Relaxed structures: P4/mmm TiAl(110) on I4/mcm Cr5B3(112)

6 cells of TiAl(110) on 2 of Cr5B3(112), with [1-10] along [1-10]; the film is strained by +2.2% and −3.7% in the plane and +0.9% along its normal. The learned potential PET-MAD placed the film on the substrate, for up to three pairs of terminations. DFT then relaxed up to 6 Å on each side of the interface, with the rest of the substrate held and the rest of the film rigid, and the same atoms of each slab alone.

The interface (36 Al, 48 B, 80 Cr and 36 Ti atoms), relaxed in r2SCAN+rVV10:
200
Lattice="0 7.6429 0 -12.4563 0 0 0 0 35.84" pbc="T T F"
B -8.191 1.076 6.505
B -1.962 1.076 6.505
B -8.191 2.751 6.505
B -1.962 2.751 6.505
Cr -10.097 1.913 6.605
Cr -3.869 1.913 6.605
B -11.269 0.098 6.746
B -5.041 0.098 6.746
B -11.268 3.731 6.748
B -5.04 3.731 6.748
Cr -12.451 1.912 6.795
Cr -6.223 1.912 6.795
B -7.65 5.733 7.223
B -1.422 5.733 7.223
Cr -9.282 4.392 7.354
Cr -3.054 4.392 7.354
Cr -9.283 7.074 7.356
Cr -3.054 7.074 7.356
Cr -11.62 5.734 7.584
Cr -5.392 5.734 7.584
Cr -6.967 3.856 7.838
Cr -0.739 3.856 7.838
Cr -6.968 7.611 7.836
Cr -0.739 7.611 7.836
Cr -8.519 1.911 8.485
Cr -2.291 1.911 8.485
Cr -10.887 0.623 8.742
Cr -4.658 0.623 8.742
Cr -10.887 3.197 8.741
Cr -4.659 3.197 8.741
B -6.404 1.911 8.844
B -0.176 1.911 8.844
Cr -7.788 5.732 9.375
Cr -1.56 5.732 9.375
B -8.935 3.832 9.502
B -2.707 3.832 9.502
B -12.077 4.83 9.488
B -5.849 4.83 9.488
B -12.077 6.633 9.488
B -5.849 6.633 9.488
B -8.934 7.633 9.502
B -2.706 7.633 9.502
Cr -10.113 5.733 9.655
Cr -3.885 5.733 9.655
B -11.541 1.911 10.269
B -5.313 1.911 10.269
Cr -6.993 0.575 10.378
Cr -0.765 0.575 10.378
Cr -6.995 3.245 10.379
Cr -0.767 3.245 10.379
Cr -9.381 1.912 10.631
Cr -3.153 1.912 10.631
Cr -10.915 3.83 11.037
Cr -4.687 3.83 11.037
Cr -10.915 7.636 11.039
Cr -4.687 7.636 11.039
Cr -12.422 5.732 11.428
Cr -6.194 5.732 11.428
Cr -8.609 4.422 11.646
Cr -2.381 4.422 11.646
Cr -8.609 7.042 11.646
Cr -2.381 7.042 11.646
B -10.299 5.732 11.816
B -4.071 5.732 11.816
Cr -11.686 1.911 12.377
Cr -5.457 1.911 12.377
B -6.631 0 12.528
B -0.403 0 12.528
B -9.745 1.009 12.528
B -3.517 1.009 12.528
B -9.745 2.813 12.528
B -3.517 2.813 12.528
B -6.631 3.821 12.528
B -0.403 3.821 12.528
Cr -7.807 1.911 12.661
Cr -1.575 1.911 12.718
B -9.193 5.732 13.21
B -2.956 5.732 13.25
Cr -10.888 4.42 13.404
Cr -4.649 4.423 13.408
Cr -10.888 7.045 13.404
Cr -4.649 7.041 13.408
Cr -7.057 5.732 13.609
Cr -0.856 5.732 13.663
Cr -8.552 3.828 13.995
Cr -8.552 7.636 13.995
Cr -2.334 0.01 14.076
Cr -2.334 3.811 14.076
Cr -10.105 1.911 14.453
Cr -3.842 1.911 14.451
Cr -6.276 0.614 14.649
Cr -6.276 3.208 14.649
Cr -0.047 0.611 14.752
B -7.96 1.911 14.804
Cr -0.047 3.21 14.752
B -1.725 1.911 14.937
Cr -9.327 5.732 15.308
Cr -3.12 5.732 15.404
B -10.546 0.022 15.519
B -10.546 3.799 15.519
B -4.288 3.828 15.515
B -7.385 4.834 15.524
B -7.385 6.63 15.524
B -4.287 7.636 15.515
B -1.183 4.808 15.617
Cr -11.718 5.732 15.573
B -1.183 6.657 15.617
Cr -5.466 5.732 15.683
Cr -8.561 0.573 16.295
Cr -8.561 3.248 16.295
B -6.928 1.911 16.363
Cr -2.337 0.617 16.546
Cr -4.779 1.911 16.535
B -0.604 1.911 16.457
Cr -2.337 3.205 16.546
Cr -10.901 1.911 16.839
Cr -6.171 0.056 16.972
Cr -6.171 3.766 16.972
Cr -12.412 0.005 17.207
Cr -12.412 3.816 17.207
Cr -10.085 4.571 17.44
Cr -7.763 5.732 17.379
Cr -10.085 6.893 17.44
Cr -1.631 5.732 17.45
Cr -4.045 4.403 17.583
B -11.81 5.732 17.573
Cr -4.045 7.061 17.583
B -5.699 5.732 17.875
Ti -8.21 1.911 18.488
Ti -0.564 1.91 18.833
Ti -4.191 1.911 18.909
Al -2.136 3.955 19.283
Al -2.137 7.509 19.284
Al -10.695 0.49 19.415
Al -10.696 3.331 19.415
Al -6.486 4.071 19.38
Al -6.486 7.393 19.38
Ti -8.967 5.732 19.466
Ti -12.438 5.733 19.575
Ti -4.143 5.732 19.652
Al -6.444 1.91 21.222
Al -2.251 1.911 21.248
Ti -8.531 0.091 21.398
Ti -4.337 0.069 21.378
Ti -8.531 3.73 21.398
Ti -4.337 3.752 21.378
Ti -0.191 0.105 21.467
Ti -0.191 3.716 21.467
Al -6.453 5.732 21.452
Al -2.182 5.732 21.49
Al -10.585 1.91 21.61
Al -10.61 5.732 21.591
Al -6.418 0.009 23.381
Al -2.281 0.007 23.407
Ti -8.438 1.91 23.441
Ti -4.344 1.91 23.407
Al -6.418 3.812 23.381
Al -2.281 3.813 23.407
Ti -8.485 5.732 23.423
Ti -4.347 5.732 23.394
Al -10.573 0.001 23.472
Ti -0.255 1.91 23.461
Al -10.573 3.82 23.472
Ti -0.213 5.732 23.457
Ti -8.498 -0.001 25.43
Ti -4.346 -0.001 25.43
Ti -0.194 -0.001 25.43
Al -10.576 1.911 25.433
Al -6.424 1.911 25.433
Al -2.272 1.911 25.433
Ti -8.498 3.821 25.43
Ti -4.346 3.821 25.43
Ti -0.194 3.821 25.43
Al -10.576 5.732 25.433
Al -6.424 5.732 25.433
Al -2.272 5.732 25.433
Al -10.576 0 27.443
Al -6.424 0 27.443
Al -2.272 0 27.443
Ti -8.501 1.911 27.423
Ti -4.349 1.911 27.423
Ti -0.197 1.911 27.423
Al -10.576 3.821 27.443
Al -6.424 3.821 27.443
Al -2.272 3.821 27.443
Ti -8.501 5.732 27.423
Ti -4.349 5.732 27.423
Ti -0.197 5.732 27.423
Al -10.579 1.91 29.398
Al -6.427 1.91 29.398
Al -2.275 1.91 29.398
Ti -8.503 3.82 29.404
Ti -4.35 3.82 29.404
Ti -0.198 3.82 29.404
Al -10.579 5.732 29.398
Al -6.427 5.732 29.398
Al -2.275 5.732 29.398
Ti -8.503 7.641 29.404
Ti -4.35 7.641 29.404
Ti -0.198 7.641 29.404

The strained slab of P4/mmm TiAl(110) alone (36 Al and 36 Ti atoms), relaxed in r2SCAN+rVV10:
72
Lattice="0 7.6429 0 -12.4563 0 0 0 0 23.04" pbc="T T F"
Al -10.589 3.819 6.53
Al -6.437 3.82 6.53
Al -2.285 3.819 6.53
Al -10.589 7.641 6.53
Al -6.437 7.641 6.53
Al -2.285 7.641 6.53
Ti -8.513 1.909 6.553
Ti -4.361 1.909 6.553
Ti -0.209 1.909 6.553
Ti -8.513 5.73 6.553
Ti -4.361 5.73 6.553
Ti -0.209 5.73 6.553
Al -10.589 1.909 8.477
Al -6.437 1.909 8.477
Al -2.285 1.909 8.477
Ti -8.513 3.819 8.53
Ti -4.361 3.819 8.53
Ti -0.209 3.819 8.53
Al -10.589 5.73 8.477
Al -6.437 5.73 8.477
Al -2.285 5.73 8.477
Ti -8.513 7.641 8.53
Ti -4.361 7.641 8.53
Ti -0.209 7.641 8.53
Ti -8.513 1.909 10.519
Ti -4.361 1.908 10.519
Ti -0.208 1.909 10.519
Al -10.589 3.819 10.509
Al -6.437 3.819 10.509
Al -2.284 3.819 10.509
Ti -8.512 5.73 10.52
Ti -4.361 5.73 10.519
Ti -0.208 5.73 10.519
Al -10.589 7.641 10.509
Al -6.437 7.641 10.509
Al -2.284 7.641 10.509
Al -10.589 1.909 12.507
Al -6.437 1.909 12.507
Al -2.285 1.909 12.507
Ti -8.511 3.819 12.504
Ti -4.359 3.819 12.504
Ti -0.207 3.819 12.504
Al -10.589 5.73 12.507
Al -6.437 5.73 12.507
Al -2.285 5.73 12.507
Ti -8.511 7.641 12.504
Ti -4.359 7.641 12.504
Ti -0.207 7.641 12.504
Ti -8.515 1.909 14.498
Ti -4.363 1.909 14.498
Ti -0.21 1.909 14.498
Al -10.59 3.82 14.517
Al -6.438 3.82 14.517
Al -2.285 3.82 14.517
Ti -8.515 5.73 14.498
Ti -4.363 5.73 14.498
Ti -0.21 5.73 14.498
Al -10.59 7.641 14.517
Al -6.438 7.641 14.517
Al -2.285 7.641 14.517
Al -10.592 1.909 16.472
Al -6.44 1.909 16.472
Al -2.288 1.909 16.472
Ti -8.516 3.818 16.479
Ti -4.364 3.818 16.479
Ti -0.212 3.818 16.479
Al -10.592 5.73 16.472
Al -6.44 5.73 16.472
Al -2.288 5.73 16.472
Ti -8.516 7.639 16.479
Ti -4.364 7.639 16.479
Ti -0.212 7.639 16.479

The interface (36 Al, 48 B, 80 Cr and 36 Ti atoms), relaxed in r2SCAN+rVV10:
200
Lattice="0 7.6429 0 -12.4563 0 0 0 0 36" pbc="T T F"
B -9.898 1.91 6.51
B -3.67 1.91 6.51
Cr -11.695 0.754 6.874
Cr -5.466 0.754 6.874
Cr -11.694 3.066 6.873
Cr -5.466 3.066 6.873
Cr -7.761 1.914 7.009
Cr -1.533 1.914 7.009
Cr -9.467 0.036 7.372
Cr -3.239 0.036 7.372
Cr -9.472 3.787 7.373
Cr -3.243 3.787 7.373
Cr -10.892 5.731 7.775
Cr -4.664 5.731 7.775
Cr -7.019 4.384 7.996
Cr -0.791 4.384 7.996
B -8.699 5.733 7.953
B -2.471 5.733 7.953
Cr -7.019 7.082 7.993
Cr -0.791 7.082 7.993
Cr -10.1 1.91 8.691
Cr -3.872 1.91 8.691
B -8.179 1.006 8.84
B -1.951 1.006 8.84
B -8.18 2.817 8.84
B -1.952 2.817 8.84
B -11.303 0.01 8.857
B -5.075 0.01 8.857
B -11.303 3.811 8.855
B -5.075 3.811 8.855
Cr -6.247 1.912 9.033
Cr -0.018 1.912 9.033
B -7.647 5.733 9.515
B -1.419 5.733 9.515
Cr -9.334 4.441 9.679
Cr -3.106 4.441 9.679
Cr -9.335 7.024 9.68
Cr -3.107 7.024 9.68
Cr -11.713 5.733 9.909
Cr -5.485 5.733 9.909
Cr -7.025 3.829 10.335
Cr -0.797 3.829 10.335
Cr -7.025 7.638 10.334
Cr -0.797 7.638 10.334
Cr -8.528 1.911 10.747
Cr -2.3 1.911 10.747
Cr -10.942 0.599 10.964
Cr -4.714 0.599 10.964
Cr -10.942 3.222 10.964
Cr -4.713 3.222 10.964
B -6.408 1.911 11.144
B -0.18 1.911 11.144
Cr -7.802 5.732 11.684
Cr -1.574 5.732 11.684
B -8.976 0 11.835
B -2.748 0 11.835
B -8.976 3.821 11.835
B -2.748 3.821 11.835
B -12.09 4.83 11.835
B -5.862 4.83 11.835
B -12.09 6.634 11.835
B -5.862 6.634 11.835
Cr -10.15 5.732 11.987
Cr -3.922 5.732 11.987
B -11.537 1.911 12.547
B -5.308 1.911 12.547
Cr -6.998 0.601 12.718
Cr -0.77 0.601 12.718
Cr -6.998 3.221 12.718
Cr -0.77 3.221 12.718
Cr -9.413 1.911 12.935
Cr -3.185 1.911 12.935
Cr -4.689 0.011 13.306
Cr -4.684 3.815 13.3
Cr -10.919 0.008 13.352
Cr -10.925 3.817 13.357
Cr -12.424 5.746 13.742
Cr -6.225 5.733 13.735
Cr -8.614 4.408 14.001
Cr -2.374 4.402 13.972
Cr -8.615 7.052 14.007
Cr -2.37 7.086 13.972
B -4.058 5.744 14.07
B -10.305 5.738 14.151
Cr -11.691 1.904 14.7
Cr -5.486 1.907 14.71
B -0.407 3.829 14.836
B -6.659 0.009 14.891
B -0.407 0.03 14.91
B -9.753 1.014 14.911
B -3.533 1.03 14.854
B -9.75 2.79 14.902
B -3.529 2.803 14.856
B -6.663 3.793 14.894
Cr -1.59 1.925 14.992
Cr -7.817 1.899 15.092
B -2.964 5.745 15.466
Cr -4.686 4.433 15.563
B -9.197 5.725 15.56
Cr -4.678 7.038 15.612
Cr -10.869 4.412 15.729
Cr -10.89 7.055 15.747
Cr -7.084 5.714 15.924
Cr -0.86 5.756 15.931
Cr -2.343 0.047 16.375
Cr -8.58 3.776 16.439
Cr -2.37 3.823 16.394
Cr -8.569 7.637 16.449
Cr -3.895 1.917 16.799
Cr -10.082 1.899 16.867
Cr -0.083 3.246 16.903
Cr -6.273 0.543 17.057
Cr -0.122 0.643 17.131
Cr -6.273 3.2 17.064
B -1.761 1.989 17.215
B -7.96 1.865 17.392
B -4.297 3.908 17.448
Cr -3.138 5.728 17.48
B -4.217 7.581 17.541
Cr -11.774 5.7 17.689
Cr -9.266 5.718 17.665
Cr -5.424 5.704 17.654
B -7.362 4.803 17.847
B -10.583 7.568 17.834
B -10.58 3.848 17.874
B -1.218 4.901 17.865
B -7.302 6.548 17.929
B -1.26 6.652 17.885
Ti -8.647 0.262 19.104
Ti -8.605 3.315 19.139
Al -2.411 1.053 19.164
Ti -0.496 3.359 19.34
Al -10.825 1.739 19.361
Al -6.359 1.767 19.401
Ti -4.205 3.489 19.512
Ti -12.426 7.207 19.629
Ti -4.747 7.184 19.602
Al -10.577 5.197 19.775
Al -6.637 5.254 19.787
Al -2.271 5.479 19.799
Ti -0.255 1.553 21.549
Ti -4.421 1.539 21.551
Ti -8.579 1.601 21.562
Al -10.634 3.401 21.613
Al -6.519 3.412 21.595
Al -2.321 3.443 21.578
Ti -8.612 5.333 21.624
Ti -0.17 5.338 21.65
Ti -4.496 5.35 21.638
Al -10.573 7.325 21.617
Al -6.6 7.321 21.605
Al -2.324 7.305 21.596
Al -10.643 1.549 23.59
Al -6.496 1.549 23.581
Al -2.342 1.542 23.566
Ti -8.569 3.44 23.632
Ti -0.291 3.445 23.616
Ti -4.398 3.456 23.603
Al -10.63 5.362 23.61
Al -6.521 5.366 23.589
Al -2.336 5.374 23.571
Ti -8.576 7.295 23.624
Ti -4.432 7.282 23.595
Ti -0.245 7.293 23.603
Ti -8.569 1.546 25.596
Ti -4.417 1.546 25.596
Ti -0.265 1.546 25.596
Al -10.647 3.458 25.599
Al -6.495 3.458 25.599
Al -2.342 3.458 25.599
Ti -8.569 5.368 25.596
Ti -4.417 5.368 25.596
Ti -0.265 5.368 25.596
Al -10.647 7.279 25.599
Al -6.495 7.279 25.599
Al -2.342 7.279 25.599
Al -10.647 1.547 27.609
Al -6.495 1.547 27.609
Al -2.343 1.547 27.609
Ti -8.572 3.458 27.59
Ti -4.42 3.458 27.59
Ti -0.268 3.458 27.59
Al -10.647 5.368 27.609
Al -6.495 5.368 27.609
Al -2.343 5.368 27.609
Ti -8.572 7.279 27.59
Ti -4.42 7.279 27.59
Ti -0.268 7.279 27.59
Ti -8.573 1.545 29.571
Ti -4.421 1.545 29.571
Ti -0.269 1.545 29.571
Al -10.65 3.457 29.564
Al -6.498 3.457 29.564
Al -2.345 3.457 29.564
Ti -8.573 5.366 29.571
Ti -4.421 5.366 29.571
Ti -0.269 5.366 29.571
Al -10.65 7.279 29.564
Al -6.498 7.279 29.564
Al -2.345 7.279 29.564

The interface (36 Al, 48 B, 80 Cr and 36 Ti atoms), relaxed in r2SCAN+rVV10:
200
Lattice="0 7.6429 0 -12.4563 0 0 0 0 36" pbc="T T F"
Cr -10.809 5.732 6.516
Cr -4.58 5.732 6.516
Cr -6.952 4.448 6.594
Cr -0.724 4.448 6.594
B -8.608 5.733 6.601
B -2.379 5.733 6.601
Cr -6.953 7.016 6.596
Cr -0.725 7.016 6.596
B -8.15 1.051 7.221
B -1.922 1.051 7.221
B -8.148 2.771 7.22
B -1.919 2.771 7.22
B -11.344 0.047 7.378
B -5.115 0.047 7.378
Cr -10.103 1.911 7.449
Cr -3.875 1.911 7.449
B -11.344 3.775 7.379
B -5.116 3.775 7.379
Cr -6.227 1.911 7.531
Cr 0.001 1.911 7.531
Cr -9.32 4.359 8.038
Cr -3.092 4.359 8.038
Cr -9.321 7.106 8.04
Cr -3.092 7.106 8.04
B -7.651 5.731 8.058
B -1.423 5.731 8.058
Cr -11.664 5.732 8.414
Cr -5.436 5.732 8.414
Cr -7.006 0.008 8.78
Cr -0.778 0.008 8.78
Cr -7.007 3.815 8.784
Cr -0.778 3.815 8.784
Cr -8.509 1.912 9.223
Cr -2.28 1.912 9.223
Cr -10.933 0.603 9.474
Cr -4.705 0.603 9.474
Cr -10.932 3.218 9.474
Cr -4.703 3.218 9.474
B -6.4 1.911 9.628
B -0.171 1.911 9.628
Cr -7.799 5.732 10.172
Cr -1.571 5.732 10.172
B -8.956 3.825 10.282
B -2.728 3.825 10.282
B -12.085 4.826 10.326
B -5.857 4.826 10.326
B -12.086 6.637 10.326
B -5.858 6.637 10.326
B -8.955 7.64 10.281
B -2.727 7.64 10.281
Cr -10.133 5.733 10.464
Cr -3.905 5.733 10.464
B -11.533 1.911 11.043
B -5.305 1.911 11.043
Cr -6.998 0.601 11.201
Cr -0.77 0.601 11.201
Cr -6.998 3.221 11.201
Cr -0.77 3.221 11.201
Cr -9.413 1.911 11.418
Cr -3.185 1.911 11.418
Cr -10.918 0 11.827
Cr -4.689 0 11.827
Cr -10.918 3.821 11.827
Cr -4.689 3.821 11.827
Cr -12.422 5.732 12.236
Cr -6.194 5.732 12.236
Cr -8.609 4.422 12.453
Cr -2.381 4.422 12.453
Cr -8.609 7.042 12.453
Cr -2.381 7.042 12.453
B -10.299 5.732 12.624
B -4.071 5.732 12.624
Cr -11.69 1.912 13.196
Cr -5.452 1.909 13.193
B -9.745 1.005 13.336
B -3.506 1.001 13.332
B -9.745 2.819 13.335
B -3.505 2.811 13.331
B -6.631 3.827 13.321
B -6.634 7.636 13.325
B -0.409 3.829 13.353
B -0.408 7.637 13.354
Cr -7.818 1.91 13.479
Cr -1.573 1.911 13.51
B -2.958 5.732 14.03
B -9.21 5.734 14.059
Cr -10.899 4.422 14.203
Cr -4.658 4.407 14.178
Cr -10.898 7.046 14.203
Cr -4.661 7.045 14.195
Cr -7.082 5.734 14.462
Cr -0.834 5.733 14.479
Cr -2.325 0.001 14.869
Cr -8.591 3.835 14.872
Cr -2.329 3.816 14.866
Cr -8.593 7.633 14.875
Cr -10.109 1.916 15.241
Cr -3.856 1.894 15.232
Cr -6.293 0.58 15.436
Cr -6.295 3.229 15.427
Cr -0.041 0.61 15.494
Cr -0.044 3.223 15.496
B -7.963 1.911 15.636
B -1.721 1.911 15.723
Cr -3.119 5.734 16.069
Cr -9.374 5.736 16.202
B -4.242 3.86 16.299
B -10.524 3.862 16.381
Cr -5.502 5.708 16.372
B -10.524 7.618 16.377
B -4.256 7.559 16.38
B -7.431 4.849 16.459
B -1.224 4.855 16.491
Cr -11.744 5.743 16.474
B -7.431 6.609 16.456
B -1.217 6.611 16.499
Cr -8.548 0.589 17.145
B -6.923 1.93 17.107
Cr -8.544 3.249 17.138
B -0.625 1.927 17.172
Cr -2.309 0.581 17.251
Cr -4.794 1.877 17.286
Cr -2.331 3.233 17.251
Cr -10.935 1.928 17.376
Cr -6.082 0.05 17.709
Cr -5.975 3.8 17.659
Cr -12.3 3.942 17.877
Cr -12.292 7.571 17.878
Ti -4.061 6.083 18.481
Ti -7.622 5.725 18.616
Al -10.041 0.218 19.306
Ti -7.666 1.971 19.299
Al -10.036 3.705 19.277
Ti -0.056 1.968 19.434
Ti -3.759 1.987 19.496
Ti -11.996 5.772 19.521
Al -1.886 4.14 19.584
Al -1.853 7.489 19.63
Al -5.699 4.005 19.967
Al -5.729 7.642 20.003
Al -9.976 5.795 21.447
Ti -7.951 0.041 21.547
Ti -12.087 0.061 21.497
Al -9.98 1.975 21.459
Ti -12.084 3.884 21.494
Ti -7.948 3.92 21.539
Al -1.755 1.979 21.6
Al -5.829 1.997 21.678
Ti -3.727 3.961 21.721
Al -1.657 5.792 21.676
Ti -3.729 7.63 21.723
Al -5.858 5.797 21.793
Al -10.006 0.089 23.538
Al -10.006 3.863 23.535
Al -5.867 0.077 23.633
Al -1.651 0.07 23.616
Ti -12.062 1.976 23.573
Ti -7.948 1.979 23.594
Al -5.868 3.881 23.637
Al -1.651 3.88 23.618
Ti -12.005 5.797 23.581
Ti -8.019 5.798 23.604
Ti -3.741 1.976 23.653
Ti -3.725 5.797 23.693
Ti -12.068 0.065 25.616
Ti -7.916 0.065 25.616
Ti -3.764 0.065 25.616
Al -9.994 1.977 25.619
Al -5.842 1.977 25.619
Al -1.69 1.977 25.619
Ti -12.068 3.887 25.616
Ti -7.916 3.887 25.616
Ti -3.764 3.887 25.616
Al -9.994 5.798 25.619
Al -5.842 5.798 25.619
Al -1.69 5.798 25.619
Al -9.994 0.066 27.63
Al -5.842 0.066 27.63
Al -1.69 0.066 27.63
Ti -12.071 1.977 27.61
Ti -7.919 1.977 27.61
Ti -3.767 1.977 27.61
Al -9.994 3.887 27.63
Al -5.842 3.887 27.63
Al -1.69 3.887 27.63
Ti -12.071 5.798 27.61
Ti -7.919 5.798 27.61
Ti -3.767 5.798 27.61
Ti -12.073 0.064 29.591
Ti -7.921 0.064 29.591
Ti -3.769 0.064 29.591
Al -9.997 1.976 29.585
Al -5.845 1.976 29.585
Al -1.693 1.976 29.585
Ti -12.073 3.885 29.591
Ti -7.921 3.885 29.591
Ti -3.769 3.885 29.591
Al -9.997 5.798 29.585
Al -5.845 5.798 29.585
Al -1.693 5.798 29.585
